Relaxed structures from a DFT study of the aqueous oxidation of the Ge-H bond of GeH(SiH3)2-H (a cluster model of SiGe) by H2O2; 3 further explicit waters, one-step oxidation

They can include metastable forms and fragments. Learned potentials proposed many of the starting structures.

The reactants' complex (1 Ge, 16 H, 5 O and 2 Si atoms, singlet), relaxed in B3LYP-D4 in a continuum of water:
24
pbc="F F F"
Si 1.106 -2.705 0.081
Ge 2.01 -0.494 -0.012
Si 2.151 0.468 2.173
H 1.149 0.395 -0.932
O -1.205 1.455 -2.947
O -2.064 2.358 -2.217
O -0.68 2.51 0.105
O -1.697 0.063 0.951
O -1.705 -0.859 -1.666
H 0.891 -3.262 -1.28
H -0.191 -2.706 0.807
H 2.047 -3.596 0.81
H 3.426 -0.555 -0.628
H 3.126 -0.294 2.998
H 0.825 0.412 2.843
H 2.591 1.887 2.112
H -1.412 0.573 -2.528
H -1.2 -0.474 1.589
H -1.559 2.497 -1.368
H 0.246 2.37 -0.147
H -0.967 1.646 0.482
H -2.579 0.165 1.343
H -1.737 -0.604 -0.715
H -2.572 -1.25 -1.853

The products' complex (1 Ge, 16 H, 5 O and 2 Si atoms, singlet), relaxed in B3LYP-D4 in a continuum of water:
24
pbc="F F F"
Si 2.416 -1.95 1.873
Ge 1.868 -0.751 -0.134
Si 0.073 -1.707 -1.411
H 0.63 0.902 1.032
O 0.355 2.384 -1.673
O 1.366 0.95 0.369
O -2.895 0.514 0.596
O -0.679 0.718 2.167
O -2.213 1.501 -1.85
H 1.209 -2.04 2.735
H 3.49 -1.245 2.618
H 2.873 -3.323 1.535
H 3.111 -0.483 -1.007
H -1.147 -1.793 -0.57
H 0.454 -3.075 -1.851
H -0.217 -0.876 -2.607
H 0.408 3.322 -1.436
H 0.756 1.895 -0.903
H -2.669 0.874 -0.301
H -3.629 1.062 0.912
H -1.504 0.628 1.624
H -0.576 -0.137 2.612
H -1.277 1.829 -1.808
H -2.203 0.801 -2.521
